Relaxed structures from a DFT study of an O vacancy holding one H in amorphous Ga-Zn oxide (Ga:Zn = 1:1)

They can include metastable forms and reference structures, such as a clean host or a free molecule. Learned potentials proposed many of the starting structures, and made any amorphous part.

A periodic cell (Ga36HO89Zn36, charge +1), relaxed in r2SCAN:
162
Lattice="12.6413 0 0 0 12.6413 0 0 0 12.6413" pbc="T T T"
O 11.371 1.436 0.048
Zn 2.733 6.322 0.053
O 7.978 12.008 0.163
Ga 10.458 2.95 0.351
O 5.636 9.789 0.359
Zn 8.895 7.822 0.522
O 3.896 2.614 0.56
O 11.466 4.483 0.684
Ga 4.258 10.939 0.89
O 8.909 5.634 0.981
Ga 11.554 9.323 1.075
O 6.387 4.425 1.155
Zn 12.188 0.322 1.34
Zn 7.646 0.952 1.262
O 2.377 7.636 1.349
O 11.059 11.187 1.335
O 1.311 12.313 1.275
Zn 2.623 1.237 1.382
O 10.862 7.607 1.485
O 9.088 2.738 1.619
Zn 6.302 8.23 1.648
Zn 7.255 10.827 1.577
Ga 5.341 2.984 1.653
Ga 10.863 5.837 1.934
O 8.072 9.057 1.862
Ga 8.043 4.38 2.086
O 5.54 11.708 2.098
O 0.372 9.423 2.379
O 1.418 2.517 2.509
Ga 1.528 10.922 2.466
O 6.626 1.966 2.559
O 3.315 10.427 2.571
O 12.637 5.754 2.717
Zn 3.513 8.386 2.81
O 8.428 12.133 2.772
Zn 0.877 7.488 2.913
Ga 10.207 11.724 2.942
O 11.284 0.624 3.117
Ga 0.633 4.088 3.101
O 3.486 0.855 3.155
Zn 10.113 2.202 3.177
O 9.848 4.904 3.223
O 5.331 7.915 3.209
O 4.452 3.472 3.327
Zn 8.977 8.953 3.575
Ga 4.578 12.109 3.595
O 7.203 4.824 3.686
Ga 2.839 2.527 3.825
O 10.445 10.221 3.892
O 11.806 3.2 4.031
O 2.45 7.418 4.195
O 0.954 11.43 4.23
Ga 6.995 1.698 4.298
O 2.049 4.271 4.325
Zn 12.247 9.97 4.378
Zn 7.594 11.436 4.418
Zn 12.583 1.377 4.506
Ga 5.637 4.286 4.52
O 9.643 7.421 4.466
O 8.834 1.759 4.555
O 7.361 9.6 4.563
Zn 8.415 5.941 4.656
O 6.114 0.078 4.765
Ga 10.733 4.502 4.791
Ga 6.138 8.305 4.839
Ga 2.935 5.77 4.895
O 12.618 8.252 5.101
O 1.868 1.516 5.233
O 3.793 11.562 5.299
O 4.676 5.536 5.446
Ga 2.058 12.268 5.439
O 6.336 2.88 5.53
O 11.615 5.802 5.7
Ga 10.946 7.637 5.708
O 7.15 6.966 5.758
O 8.957 11.748 5.759
Ga 9.607 0.805 5.931
O 11.427 0.956 6.042
O 9.294 4.37 6.031
Zn 1.661 8.091 6.065
O 4.987 8.428 6.255
Zn 5.216 12.566 6.456
O 2.126 6.116 6.563
Zn 3.929 9.926 6.621
O 10.793 9.421 6.736
H 2.322 9.462 6.762
Zn 7.765 3.138 6.867
Zn 5.416 6.647 7.044
Ga 9.258 10.462 7.01
Zn 0.284 5.791 7.107
O 1.682 12.442 7.239
Zn 2.5 1.813 7.282
O 9.906 6.967 7.303
Ga 8.148 7.498 7.27
O 8.777 1.556 7.374
O 3.485 3.476 7.45
Ga 10.198 5.147 7.5
O 7.946 9.278 7.604
Zn 12.06 1.478 7.688
O 4.402 0.952 7.843
O 5.197 10.967 7.846
O 11.828 4.331 7.932
Ga 2.991 5.121 7.927
O 0.294 7.565 8.036
Ga 11.826 9.017 8.222
O 6.606 3.566 8.376
O 7.02 6.584 8.393
O 0.991 2.103 8.497
O 9.35 11.504 8.524
O 4.23 6.273 8.578
Zn 4.886 2.777 8.65
Zn 6.382 9.633 8.726
Ga 9.209 0.648 8.924
O 9.217 4.568 8.944
O 0.228 10.37 8.916
Ga 1.37 11.753 8.885
Ga 4.536 12.21 9.094
Ga 0.49 3.701 9.169
Ga 7.395 4.99 9.163
O 1.626 5.124 9.181
O 10.877 1.485 9.277
O 10.777 8.906 9.731
Zn 10.397 3.322 9.836
Zn 0.994 6.963 9.773
O 2.97 11.564 9.774
O 5.311 8.514 10.065
Zn 9.369 10.241 10.054
Ga 4.125 7.109 10.211
O 8.13 1.063 10.29
O 4.172 2.596 10.48
O 7.425 10.146 10.483
O 5.453 0.004 10.572
O 12.176 3.597 10.716
O 0.756 12.324 10.722
Zn 12.163 10.525 10.775
Zn 11.642 0.695 10.927
O 2.455 7.606 10.853
O 10.607 11.658 10.93
O 7.24 4.753 11.004
Zn 7.231 12.132 11.03
Zn 7.549 2.656 11.202
O 12.302 6.55 11.161
O 9.44 6.881 11.278
Ga 10.99 7.888 11.284
Ga 6.356 8.969 11.505
O 9.422 3.485 11.562
Zn 3.332 3.853 11.633
O 4.311 5.79 11.593
Ga 2.358 11.846 11.578
Ga 4.804 1.383 11.757
Ga 8.89 5.278 11.783
Ga 0.012 4.907 11.937
O 12.581 9.162 12.104
O 10.029 9.261 12.344
O 1.769 4.712 12.358
Zn 6.055 5.657 12.373
Zn 1.805 8.727 12.395
O 6.415 1.874 12.545
O 6.835 7.469 12.532
O 2.816 10.323 12.459
O 3.671 0.071 12.605
Zn 9.7 11.253 12.562

A periodic cell (Ga36HO89Zn36, charge +1), relaxed in HSE06:
162
Lattice="12.6413 0 0 0 12.6413 0 0 0 12.6413" pbc="T T T"
O 11.381 1.443 0.05
Zn 2.732 6.318 0.012
O 7.983 12.004 0.173
Ga 10.456 2.949 0.348
O 5.633 9.789 0.368
Zn 8.906 7.822 0.521
O 3.908 2.607 0.568
O 11.462 4.479 0.675
Ga 4.245 10.925 0.903
O 8.911 5.627 0.977
O 6.391 4.417 1.149
Ga 11.559 9.322 1.07
Zn 12.188 0.323 1.35
Zn 7.629 0.946 1.264
O 2.381 7.624 1.323
O 11.062 11.182 1.348
O 1.308 12.308 1.308
Zn 2.624 1.224 1.385
O 10.88 7.596 1.462
O 9.098 2.748 1.625
Zn 6.316 8.233 1.65
Zn 7.253 10.825 1.583
Ga 5.338 2.992 1.665
Ga 10.867 5.832 1.924
O 8.082 9.053 1.861
Ga 8.043 4.383 2.078
O 5.524 11.692 2.112
O 0.366 9.41 2.381
O 1.425 2.528 2.502
O 3.296 10.39 2.546
Ga 1.524 10.909 2.476
O 6.615 1.962 2.564
O 12.638 5.738 2.704
Zn 0.909 7.46 2.824
Zn 3.516 8.373 2.804
O 8.43 12.125 2.779
Ga 10.208 11.724 2.945
O 11.279 0.624 3.122
Ga 0.632 4.081 3.103
O 3.502 0.872 3.157
Zn 10.109 2.201 3.188
O 9.856 4.921 3.222
O 5.331 7.891 3.197
O 4.452 3.48 3.33
Zn 8.971 8.967 3.59
Ga 4.61 12.154 3.609
O 7.205 4.83 3.673
Ga 2.835 2.532 3.817
O 10.441 10.235 3.906
O 11.803 3.209 4.033
O 2.432 7.399 4.17
O 0.969 11.407 4.239
Ga 7.001 1.713 4.299
O 2.049 4.268 4.32
Zn 12.246 9.954 4.373
Zn 7.605 11.444 4.437
Zn 12.57 1.385 4.524
Ga 5.64 4.298 4.51
O 9.637 7.434 4.48
O 7.324 9.611 4.527
O 8.832 1.745 4.561
Zn 8.415 5.942 4.657
O 6.125 0.097 4.775
Ga 10.74 4.52 4.785
Ga 6.128 8.301 4.823
Ga 2.927 5.766 4.889
O 1.866 1.508 5.222
O 12.599 8.276 5.17
O 3.804 11.577 5.286
O 4.665 5.532 5.435
Ga 2.063 12.264 5.434
O 6.349 2.902 5.519
O 11.602 5.809 5.716
O 7.144 6.978 5.747
Ga 10.931 7.645 5.726
O 8.949 11.745 5.79
Ga 9.6 0.798 5.939
O 9.298 4.374 6.018
Zn 1.675 8.091 6.032
O 11.413 0.959 6.051
O 4.966 8.424 6.223
Zn 5.218 12.559 6.464
O 2.121 6.115 6.552
Zn 3.943 9.933 6.622
O 10.765 9.417 6.772
H 2.324 9.474 6.756
Zn 7.761 3.131 6.88
Zn 5.404 6.656 7.03
Ga 9.248 10.463 7.04
Zn 0.275 5.814 7.119
O 1.699 12.434 7.233
Zn 2.494 1.818 7.278
O 9.885 6.962 7.301
Ga 8.133 7.499 7.263
O 8.775 1.549 7.38
O 3.476 3.483 7.466
Ga 10.193 5.148 7.487
O 7.929 9.275 7.598
Zn 12.03 1.496 7.7
O 4.406 0.955 7.846
O 11.815 4.331 7.932
Ga 2.984 5.131 7.917
O 5.205 10.974 7.851
O 0.28 7.559 8.07
Ga 11.826 9.013 8.228
O 6.606 3.566 8.387
O 7.011 6.572 8.375
O 0.978 2.115 8.479
O 9.328 11.502 8.548
O 4.214 6.287 8.567
Zn 4.879 2.781 8.657
Zn 6.392 9.648 8.751
Ga 9.2 0.647 8.933
O 9.211 4.566 8.928
O 0.229 10.37 8.905
Ga 1.381 11.737 8.87
Ga 4.542 12.219 9.092
Ga 0.485 3.708 9.155
Ga 7.398 4.993 9.158
O 1.615 5.128 9.159
O 10.862 1.485 9.288
O 10.793 8.909 9.749
Zn 10.399 3.335 9.833
Zn 0.996 6.956 9.789
O 2.98 11.554 9.752
O 5.318 8.509 10.077
Zn 9.376 10.234 10.075
Ga 4.135 7.106 10.205
O 8.116 1.063 10.286
O 4.175 2.584 10.49
O 7.426 10.143 10.502
O 5.443 12.636 10.58
O 12.179 3.606 10.703
O 0.776 12.318 10.704
Zn 12.164 10.521 10.764
Zn 11.656 0.69 10.93
O 2.469 7.597 10.857
O 10.615 11.659 10.941
O 7.256 4.762 10.998
Zn 7.224 12.138 11.045
Zn 7.551 2.658 11.202
O 12.314 6.551 11.187
O 9.459 6.875 11.287
Ga 11.001 7.886 11.296
Ga 6.352 8.97 11.517
Ga 2.385 11.843 11.546
O 9.426 3.489 11.562
Zn 3.342 3.84 11.65
O 4.325 5.784 11.579
Ga 4.806 1.377 11.764
Ga 8.898 5.279 11.784
Ga 0.012 4.899 11.936
O 12.587 9.169 12.106
O 1.767 4.703 12.347
O 10.039 9.262 12.346
Zn 6.066 5.657 12.365
Zn 1.815 8.74 12.385
O 2.828 10.33 12.436
O 6.42 1.865 12.538
O 6.839 7.471 12.53
O 3.662 0.072 12.6
Zn 9.713 11.258 12.574

A periodic cell (Ga36HO89Zn36, net moment 1 μB), relaxed in r2SCAN:
162
Lattice="12.6413 0 0 0 12.6413 0 0 0 12.6413" pbc="T T T"
O 11.216 1.379 0.086
O 7.955 12.006 0.121
Ga 10.408 2.944 0.335
O 5.644 9.787 0.351
Zn 8.894 7.794 0.517
O 3.919 2.629 0.564
O 11.467 4.443 0.647
Ga 4.229 10.919 0.846
O 8.931 5.628 0.948
O 6.414 4.426 1.148
Ga 11.545 9.284 1.06
Zn 12.266 0.227 1.153
Zn 7.645 0.951 1.243
O 2.355 7.612 1.285
O 11.086 11.164 1.284
Zn 2.658 1.23 1.406
O 10.876 7.571 1.508
Zn 7.265 10.825 1.544
O 1.385 12.329 1.451
O 9.063 2.749 1.631
Zn 6.298 8.242 1.645
Ga 5.355 3.005 1.663
O 8.075 9.054 1.846
Ga 10.89 5.799 1.906
O 5.555 11.723 2.032
Ga 8.072 4.41 2.086
O 0.355 9.373 2.361
O 3.296 10.278 2.414
O 1.462 2.51 2.538
Ga 1.55 10.839 2.47
O 6.604 1.938 2.577
O 0.014 5.697 2.704
O 8.491 12.157 2.719
Zn 0.884 7.444 2.802
Zn 3.522 8.326 2.755
Ga 10.276 11.731 2.894
O 11.37 0.6 3.084
Zn 10.183 2.143 3.108
Ga 0.631 4.043 3.143
O 3.603 0.939 3.166
O 9.858 4.902 3.201
O 5.342 7.921 3.216
O 4.468 3.56 3.32
Zn 8.977 8.975 3.558
Ga 4.823 12.296 3.569
O 7.217 4.89 3.667
Ga 2.888 2.551 3.824
O 10.466 10.223 3.853
O 11.809 3.169 4.06
O 2.427 7.351 4.124
O 1.02 11.335 4.225
Ga 7.099 1.799 4.311
O 2.042 4.211 4.396
Zn 12.257 9.935 4.369
Zn 7.697 11.497 4.394
Zn 12.602 1.308 4.539
O 8.935 1.802 4.548
Ga 5.657 4.365 4.516
O 9.624 7.456 4.48
O 7.357 9.673 4.511
Zn 8.392 6 4.678
O 6.258 0.174 4.806
Ga 10.693 4.467 4.783
Ga 6.104 8.42 4.842
Ga 2.927 5.741 4.886
O 12.593 8.212 5.09
O 4.005 11.537 5.093
O 1.942 1.409 5.276
Ga 2.252 12.175 5.292
O 4.676 5.609 5.424
O 6.387 2.973 5.516
O 11.548 5.778 5.719
O 7.109 7.05 5.75
Ga 10.928 7.647 5.728
O 9.048 11.771 5.735
Ga 9.691 0.833 5.941
O 9.252 4.401 6.024
Zn 1.663 8.052 5.959
O 11.506 0.91 6.104
O 4.975 8.579 6.272
O 2.086 6.077 6.535
Zn 5.241 12.501 6.453
Zn 3.777 10.02 6.703
O 10.83 9.442 6.76
Zn 7.786 3.167 6.896
H 2.374 9.072 6.935
Zn 5.369 6.77 7.017
Ga 9.286 10.48 6.996
O 2.274 11.579 7.016
Zn 2.62 1.976 7.127
Zn 0.257 5.788 7.094
O 8.783 1.568 7.348
O 9.861 7.001 7.289
Ga 8.11 7.546 7.27
O 3.617 3.586 7.395
Ga 10.19 5.187 7.477
O 7.927 9.332 7.581
O 4.366 1.008 7.754
Zn 12.207 1.015 7.865
Ga 2.99 5.169 7.921
O 5.13 11.034 7.912
O 11.797 4.378 7.979
O 0.2 7.495 8.084
O 1.08 2.126 8.277
Ga 11.835 9.011 8.274
O 6.642 3.55 8.421
O 6.992 6.608 8.383
O 4.2 6.358 8.543
O 9.335 11.527 8.497
Ga 1.247 11.744 8.519
Zn 4.908 2.792 8.653
Zn 6.353 9.713 8.716
Ga 9.192 0.663 8.908
O 9.212 4.598 8.926
O 0.322 10.268 9.049
Ga 0.503 3.639 9.078
Ga 4.356 12.304 9.072
Ga 7.394 5.024 9.153
O 1.648 5.067 9.184
O 10.868 1.472 9.278
O 10.712 8.876 9.714
O 2.671 11.982 9.729
Zn 10.436 3.345 9.769
Zn 0.968 6.909 9.77
Zn 9.355 10.245 10.018
O 5.293 8.541 10.06
O 8.062 1.06 10.238
Ga 4.118 7.134 10.201
O 4.195 2.597 10.474
O 7.41 10.152 10.464
O 5.361 12.624 10.541
O 12.232 3.5 10.664
O 2.431 7.569 10.841
Zn 11.559 0.684 10.944
Zn 12.213 10.599 10.868
O 10.54 11.619 10.893
O 7.237 4.764 10.993
Zn 7.166 12.136 10.996
O 12.265 6.48 11.139
Zn 7.529 2.666 11.152
O 9.432 6.885 11.263
Ga 10.997 7.883 11.263
O 0.524 12.283 11.401
O 9.428 3.483 11.51
Ga 6.353 8.971 11.493
Zn 3.341 3.846 11.617
O 4.318 5.789 11.56
Ga 2.282 11.912 11.581
Ga 8.901 5.272 11.748
Ga 4.796 1.37 11.761
Ga 0.013 4.835 11.883
O 12.559 9.083 12.085
O 1.765 4.67 12.336
O 2.878 10.328 12.275
Zn 6.052 5.657 12.365
Zn 1.817 8.767 12.35
O 10.026 9.231 12.369
O 6.425 1.865 12.52
O 6.827 7.468 12.525
Zn 9.676 11.224 12.546
O 3.65 0.083 12.623
Zn 2.691 6.31 12.618

A periodic cell (Ga36HO89Zn36, net moment 1 μB), relaxed in HSE06:
162
Lattice="12.6413 0 0 0 12.6413 0 0 0 12.6413" pbc="T T T"
O 11.25 1.404 0.098
O 7.959 11.998 0.133
Ga 10.411 2.952 0.338
O 5.643 9.784 0.355
Zn 8.907 7.795 0.518
O 3.927 2.623 0.566
O 11.464 4.453 0.637
Ga 4.229 10.913 0.847
O 8.931 5.622 0.949
O 6.414 4.421 1.142
Ga 11.55 9.287 1.057
Zn 12.248 0.252 1.218
Zn 7.62 0.937 1.248
O 2.364 7.605 1.268
O 11.083 11.164 1.307
Zn 2.656 1.219 1.4
O 1.372 12.322 1.435
O 10.893 7.566 1.495
O 9.077 2.762 1.638
Zn 6.312 8.241 1.647
Zn 7.261 10.819 1.552
Ga 5.353 3.009 1.665
O 8.084 9.049 1.846
Ga 10.893 5.799 1.902
O 5.544 11.717 2.037
Ga 8.069 4.41 2.079
O 0.356 9.37 2.357
O 3.285 10.272 2.401
O 1.461 2.518 2.528
Ga 1.548 10.84 2.46
O 6.602 1.944 2.577
O 0.014 5.685 2.696
Zn 0.904 7.424 2.748
O 8.482 12.147 2.733
Zn 3.521 8.323 2.752
Ga 10.263 11.73 2.907
O 11.35 0.602 3.103
Zn 10.169 2.153 3.131
Ga 0.632 4.039 3.142
O 3.603 0.946 3.158
O 9.867 4.913 3.203
O 5.339 7.913 3.207
O 4.47 3.556 3.318
Zn 8.973 8.984 3.572
Ga 4.819 12.308 3.566
O 7.216 4.894 3.654
Ga 2.883 2.551 3.808
O 10.461 10.234 3.871
O 11.809 3.18 4.067
O 2.416 7.338 4.108
O 1.027 11.334 4.212
Ga 7.093 1.798 4.309
O 2.048 4.209 4.38
Zn 12.26 9.928 4.351
Zn 7.691 11.499 4.418
Ga 5.659 4.368 4.503
O 9.619 7.46 4.488
O 7.329 9.677 4.482
Zn 12.586 1.324 4.569
O 8.921 1.784 4.56
Zn 8.393 5.994 4.68
O 6.248 0.181 4.802
Ga 10.705 4.49 4.78
Ga 6.098 8.413 4.831
Ga 2.923 5.737 4.878
O 12.578 8.235 5.133
O 3.998 11.551 5.083
O 1.939 1.405 5.268
Ga 2.245 12.173 5.286
O 4.669 5.601 5.411
O 6.398 2.984 5.503
O 11.548 5.791 5.726
O 7.108 7.054 5.742
Ga 10.917 7.653 5.737
O 9.032 11.765 5.764
Zn 1.663 8.044 5.944
Ga 9.677 0.824 5.954
O 9.263 4.402 6.015
O 11.486 0.904 6.115
O 4.971 8.572 6.254
Zn 5.226 12.498 6.449
O 2.083 6.07 6.522
Zn 3.786 10.017 6.704
O 10.806 9.434 6.787
Zn 7.784 3.158 6.898
H 2.373 9.077 6.927
Zn 5.363 6.77 7.006
Ga 9.278 10.477 7.021
O 2.271 11.579 7.007
Zn 2.611 1.978 7.13
Zn 0.251 5.804 7.105
O 9.846 6.992 7.285
Ga 8.101 7.544 7.265
O 8.783 1.56 7.361
O 3.607 3.588 7.407
Ga 10.186 5.185 7.471
O 7.918 9.326 7.58
O 4.364 1.006 7.756
Zn 12.191 1.026 7.876
Ga 2.985 5.174 7.911
O 5.138 11.036 7.911
O 11.789 4.38 7.973
O 0.197 7.498 8.098
O 1.068 2.134 8.273
Ga 11.833 9.007 8.278
O 6.641 3.555 8.419
O 6.991 6.595 8.368
O 4.19 6.363 8.535
O 9.322 11.524 8.516
Ga 1.27 11.722 8.525
Zn 4.905 2.794 8.653
Zn 6.361 9.721 8.733
Ga 9.193 0.66 8.921
O 9.21 4.593 8.917
O 0.317 10.266 9.036
Ga 0.496 3.647 9.067
Ga 7.399 5.021 9.149
Ga 4.372 12.306 9.068
O 1.635 5.074 9.157
O 10.861 1.469 9.295
O 10.725 8.877 9.728
O 2.699 11.951 9.718
Zn 10.437 3.348 9.771
Zn 0.973 6.907 9.777
Zn 9.364 10.241 10.036
O 5.301 8.533 10.068
O 8.062 1.061 10.241
Ga 4.126 7.13 10.193
O 4.198 2.59 10.478
O 7.412 10.15 10.479
O 5.366 12.625 10.54
O 12.233 3.52 10.653
O 2.446 7.567 10.838
Zn 12.214 10.602 10.859
O 10.54 11.623 10.908
Zn 11.573 0.682 10.964
O 7.252 4.771 10.988
Zn 7.169 12.14 11.008
Zn 7.537 2.665 11.16
O 12.281 6.491 11.156
O 9.455 6.879 11.277
Ga 11.01 7.885 11.274
O 0.552 12.28 11.334
O 9.432 3.487 11.516
O 4.329 5.788 11.549
Ga 6.353 8.97 11.5
Zn 3.35 3.837 11.63
Ga 2.296 11.908 11.565
Ga 4.798 1.366 11.759
Ga 8.907 5.274 11.752
Ga 0.014 4.838 11.881
O 12.565 9.094 12.089
O 1.765 4.669 12.324
Zn 1.826 8.773 12.339
O 2.885 10.333 12.273
Zn 6.062 5.657 12.355
O 10.039 9.234 12.373
O 6.425 1.857 12.516
O 6.832 7.47 12.523
O 3.65 0.082 12.613
Zn 2.696 6.307 12.591
Zn 9.687 11.227 12.562

A periodic cell (Ga36HO89Zn36, charge -1), relaxed in r2SCAN:
162
Lattice="12.6413 0 0 0 12.6413 0 0 0 12.6413" pbc="T T T"
O 11.198 1.345 0.048
O 7.966 12.006 0.115
Ga 10.421 2.922 0.314
O 5.636 9.79 0.359
Zn 8.89 7.79 0.522
O 3.933 2.638 0.552
O 11.467 4.431 0.647
O 8.93 5.62 0.946
Ga 4.216 10.918 0.864
Zn 12.335 0.133 0.975
O 6.422 4.409 1.141
Ga 11.544 9.272 1.071
Zn 7.657 0.962 1.241
O 2.358 7.602 1.295
O 11.099 11.153 1.27
Zn 2.659 1.234 1.408
O 10.86 7.563 1.515
O 9.08 2.742 1.623
Zn 7.273 10.841 1.552
O 1.404 12.35 1.593
Ga 5.339 3.013 1.688
Zn 6.292 8.26 1.655
O 8.073 9.06 1.848
Ga 10.89 5.788 1.906
O 5.554 11.73 2.032
Ga 8.078 4.398 2.084
O 0.349 9.357 2.378
O 3.293 10.248 2.418
O 1.5 2.547 2.512
Ga 1.551 10.817 2.531
O 6.618 1.96 2.58
O 0.017 5.697 2.698
O 8.516 12.162 2.713
Zn 0.883 7.442 2.822
Zn 3.518 8.307 2.775
Ga 10.314 11.743 2.883
O 11.397 0.589 3.104
O 3.706 1.035 3.116
Zn 10.207 2.107 3.088
Ga 0.633 4.042 3.139
O 9.846 4.915 3.208
O 5.345 7.927 3.229
O 4.461 3.627 3.314
Zn 8.974 8.993 3.561
Ga 4.855 12.349 3.57
O 7.216 4.92 3.652
Ga 2.896 2.561 3.821
O 10.475 10.221 3.833
O 11.809 3.172 4.035
O 2.42 7.335 4.143
Ga 7.111 1.824 4.32
O 1.039 11.259 4.298
O 2.029 4.193 4.421
Zn 12.239 9.921 4.417
Zn 7.742 11.529 4.413
O 8.944 1.827 4.539
Ga 5.662 4.402 4.511
O 9.627 7.483 4.494
O 7.352 9.708 4.5
Zn 12.601 1.298 4.574
Zn 8.4 6.021 4.661
O 6.293 0.195 4.82
Ga 10.675 4.435 4.785
Ga 6.105 8.452 4.848
Ga 2.918 5.724 4.904
O 12.594 8.187 5.108
O 4.031 11.579 5.059
O 1.958 1.353 5.259
O 4.673 5.631 5.431
Ga 2.267 12.116 5.362
O 6.384 3.006 5.507
O 11.524 5.757 5.717
O 7.107 7.068 5.734
O 9.113 11.784 5.738
Ga 10.929 7.636 5.75
Ga 9.706 0.875 5.948
O 9.232 4.402 6.026
Zn 1.635 8.019 6.016
O 11.492 1.051 6.136
O 4.989 8.601 6.288
O 2.067 6.022 6.55
Zn 5.23 12.465 6.454
O 10.864 9.454 6.785
Zn 3.746 9.959 6.815
Zn 7.763 3.178 6.909
Zn 5.35 6.781 7.017
Ga 9.319 10.497 7.012
O 2.341 11.39 7.034
Zn 2.594 2 7.115
Zn 0.238 5.749 7.083
H 2.444 8.846 7.075
O 8.715 1.551 7.333
O 9.841 7.011 7.286
Ga 8.094 7.562 7.258
O 3.64 3.591 7.381
Ga 10.156 5.199 7.481
O 7.94 9.348 7.57
O 4.331 0.991 7.742
Zn 12.295 0.846 7.904
Ga 2.983 5.147 7.946
O 5.149 11.036 7.94
O 11.749 4.444 8.048
O 0.169 7.449 8.075
O 1.032 2.24 8.165
Ga 11.871 9.003 8.308
O 6.616 3.552 8.433
O 6.978 6.614 8.368
O 4.189 6.359 8.547
O 9.293 11.533 8.518
Ga 1.137 11.723 8.452
Zn 4.891 2.763 8.648
Zn 6.384 9.742 8.733
Ga 9.185 0.683 8.896
O 9.174 4.599 8.923
Ga 0.485 3.661 9.079
O 0.451 10.118 9.132
Ga 4.307 12.293 9.071
Ga 7.364 5.032 9.156
O 1.662 5.069 9.23
O 10.849 1.492 9.26
Zn 10.435 3.353 9.746
O 10.692 8.855 9.705
O 2.62 11.981 9.712
Zn 0.968 6.916 9.764
Zn 9.366 10.244 10.026
O 5.296 8.539 10.066
O 8.05 1.059 10.231
Ga 4.114 7.136 10.205
O 4.187 2.592 10.473
O 7.414 10.151 10.481
O 5.335 12.618 10.537
O 12.231 3.495 10.675
Zn 11.576 0.671 10.881
O 2.429 7.564 10.854
Zn 12.269 10.591 10.86
O 10.586 11.589 10.885
O 7.228 4.77 10.997
Zn 7.147 12.148 10.998
Zn 7.528 2.666 11.145
O 12.266 6.482 11.146
O 9.429 6.881 11.266
Ga 10.995 7.885 11.264
O 9.428 3.483 11.502
Ga 6.347 8.973 11.503
Ga 2.299 11.9 11.542
Zn 3.338 3.848 11.614
O 4.32 5.789 11.564
O 0.515 12.279 11.573
Ga 8.901 5.266 11.745
Ga 4.792 1.368 11.765
Ga 0.014 4.835 11.883
O 12.558 9.071 12.104
O 1.764 4.666 12.347
O 2.88 10.326 12.278
Zn 6.05 5.656 12.377
Zn 1.817 8.767 12.364
O 10.021 9.225 12.372
O 6.436 1.84 12.507
O 6.822 7.47 12.538
Zn 9.688 11.226 12.532
O 3.632 0.086 12.625
Zn 2.687 6.308 12.62
